Relaxed surfaces of Li2S (P-3m1)

Miller indices refer to the conventional cell with roughly a = 4.0 Å, c = 6.0 Å. A slab's termination, or an adsorbate's site, needn't be the most stable one. Unless it was free, the lattice is the bulk crystal's, which may come from another functional.

A (0001) slab (24 Li and 12 S atoms), relaxed in r2SCAN with the first 18 atoms held:
36
Lattice="4.0154 0 0 0 6.9549 0 0 0 32.36" pbc="T T F"
S 2.008 1.159 11.552
S 0 4.637 11.552
Li 0 0 13.13
Li 2.008 3.477 13.13
S 0 2.318 14.708
S 2.008 5.796 14.708
Li 2.008 1.159 14.972
Li 0 4.637 14.972
Li 0 0 16.18
Li 2.008 3.477 16.18
Li 0 2.318 17.388
Li 2.008 5.796 17.388
S 2.008 1.159 17.652
S 0 4.637 17.652
Li 0 0 19.23
Li 2.008 3.477 19.23
S 0 2.318 20.808
S 2.008 5.796 20.808
Li 0 0.453 7.437
Li 0 4.66 7.722
S 2.008 6.071 8.123
S 0 2.502 8.569
Li 2.008 1.367 9.11
Li 2.008 4.016 9.637
Li 0 6.622 10.157
Li 0 2.349 11.026
Li 2.008 5.799 11.983
Li 0 4.633 20.377
Li 2.008 1.129 21.333
Li 2.008 3.81 22.203
Li 0 6.417 22.723
Li 0 2.11 23.25
S 2.008 0.975 23.791
S 0 4.362 24.237
Li 2.008 5.772 24.638
Li 2.008 3.025 24.923

A (0001) slab (12 Li and 6 S atoms), relaxed in r2SCAN with the first 8 atoms held:
18
Lattice="4.0154 0 0 -2.0077 3.4774 0 0 0 30.7817" pbc="T T F"
Li 0 0 11.552
S 0 2.318 13.13
Li 2.008 1.159 13.393
Li 0 0 14.602
Li 0 2.318 15.81
S 2.008 1.159 16.074
Li 0 0 17.652
S 0 2.318 19.23
Li 2.008 1.159 6.648
S 0 2.318 7.264
Li 0 0 8.185
Li 0 2.318 9.753
S 2.008 1.159 10.402
Li 2.008 1.159 18.581
Li 0 0 20.47
Li 0 2.318 21.821
S 2.008 1.159 22.428
Li 0 0 23.56

A (10-10) slab (20 Li and 10 S atoms), relaxed in r2SCAN with the first 16 atoms held:
30
Lattice="4.0154 0 0 0 6.1 0 0 0 31.4471" pbc="T T F"
S 0 1.578 11.667
Li 0 4.258 11.667
Li 2.008 1.842 12.826
S 2.008 4.522 12.826
Li 0 0 13.985
Li 0 3.05 13.985
S 2.008 1.578 15.144
Li 2.008 4.258 15.144
Li 0 1.842 16.303
S 0 4.522 16.303
Li 2.008 0 17.462
Li 2.008 3.05 17.462
S 0 1.578 18.621
Li 0 4.258 18.621
Li 2.008 1.842 19.781
S 2.008 4.522 19.781
Li 0 2.866 7.762
S 2.008 1.658 8.135
Li 2.008 5.434 8.207
Li 0 0.949 9.313
S 0 4.684 9.325
Li 2.008 3.102 10.048
Li 2.008 0.045 11.009
Li 0 3.111 20.798
Li 0 6.096 21.071
S 2.008 1.669 22.132
Li 2.008 4.014 22.145
S 0 4.72 23.203
Li 0 2.369 23.305
Li 2.008 5.935 23.59

A (10-11) slab (40 Li and 20 S atoms), relaxed in r2SCAN with the first 30 atoms held:
60
Lattice="7.303 0 0 -2.2078 7.7213 0 0 0 29.1651" pbc="T T F"
S 2.673 0.764 11.283
S 1.569 4.625 11.283
Li 0.34 2.185 11.562
Li -0.764 6.046 11.562
S 5.31 3.606 11.84
S 4.206 7.467 11.84
Li 5.53 1.581 12.977
Li 4.426 5.442 12.977
Li 2.887 2.914 13.072
Li 1.784 6.774 13.072
Li 1.349 0.386 13.167
Li 0.245 4.246 13.167
S 0.465 2.221 14.304
S -0.639 6.082 14.304
Li 5.435 3.642 14.583
Li 4.331 7.503 14.583
S 4.206 1.203 14.861
S 3.102 5.063 14.861
Li 3.322 3.038 15.998
Li 2.218 6.899 15.998
Li 1.784 0.51 16.093
Li 0.68 4.371 16.093
Li 6.444 1.843 16.188
Li 5.34 5.703 16.188
S 5.56 3.678 17.325
S 4.457 7.539 17.325
Li 4.331 1.238 17.604
Li 3.227 5.099 17.604
S 1.998 2.659 17.882
S 0.894 6.52 17.882
Li 5.185 1.673 7.579
Li 4.062 5.257 7.61
Li 4.816 7.64 7.875
S 2.568 7.085 8.161
S 3.612 3.157 8.312
Li 2.421 1.151 8.534
S -0.019 1.998 8.767
Li 1.353 3.939 8.819
S -1.19 6.01 8.839
Li 5.777 3.752 9.445
Li 0.974 6.491 9.77
Li 0.639 0.193 10.134
Li 5.093 0.881 10.143
Li 3.673 5.798 10.17
Li 3.258 3.032 10.609
Li 1.413 0.391 18.556
Li -0.422 2.542 19.022
Li 4.032 3.231 19.031
Li -1.21 5.347 18.995
Li 1.489 4.654 19.395
Li 3.989 7.393 19.72
S 3.653 5.135 20.326
Li 1.11 7.206 20.346
S 4.69 1.426 20.398
Li 2.25 2.273 20.631
S 1.059 0.267 20.853
S -0.105 4.06 21.004
Li 4.95 3.505 21.291
Li 6.789 1.751 21.586
Li -1.599 5.888 21.555

A (01-11) slab (40 Li and 20 S atoms), relaxed in r2SCAN with the first 30 atoms held:
60
Lattice="7.303 0 0 2.2078 7.7213 0 0 0 29.1651" pbc="T T F"
S 7.089 0.061 11.336
S 8.192 3.922 11.336
Li 2.208 1.457 11.562
Li 3.312 5.318 11.562
S 4.63 2.852 11.787
S 5.734 6.713 11.787
Li 4.85 0.701 12.663
Li 5.954 4.562 12.663
Li 6.963 2.185 13.072
Li 8.067 6.046 13.072
Li 1.773 3.669 13.481
Li 2.877 7.53 13.481
S 1.993 1.518 14.357
S 3.097 5.379 14.357
Li 4.416 2.914 14.583
Li 5.519 6.774 14.583
S 5.734 0.449 14.808
S 6.838 4.309 14.808
Li 7.058 2.158 15.684
Li 8.162 6.019 15.684
Li 1.868 3.642 16.093
Li 2.972 7.503 16.093
Li 2.877 1.265 16.502
Li 3.981 5.126 16.502
S 4.201 2.975 17.378
S 5.305 6.836 17.378
Li 5.519 0.51 17.604
Li 6.623 4.371 17.604
S 0.639 1.906 17.829
S 1.743 5.766 17.829
Li 4.622 0.969 7.529
Li 5.74 4.536 7.539
Li 4.985 6.923 7.899
S 7.241 6.366 8.101
S 6.224 2.442 8.249
Li 7.395 0.414 8.477
S 2.529 1.282 8.788
Li 1.181 3.258 8.802
S 3.662 5.303 8.85
Li 4.072 3.034 9.453
Li 8.776 5.81 9.831
Li 4.646 0.188 10.037
Li 6.08 5.099 10.058
Li 4.07 7.198 10.192
Li 6.583 2.303 10.563
Li 3.352 7.385 18.602
Li 5.865 2.491 18.974
Li 3.082 1.779 19.129
Li 3.855 4.589 19.107
Li 1.159 3.878 19.334
Li 5.863 6.654 19.712
S 6.273 4.385 20.315
S 5.198 0.684 20.377
Li 8.754 6.431 20.363
Li 7.635 1.553 20.689
S 3.711 7.246 20.916
S 2.694 3.323 21.064
Li 4.95 2.765 21.266
Li 3.105 0.998 21.636
Li 4.195 5.153 21.626
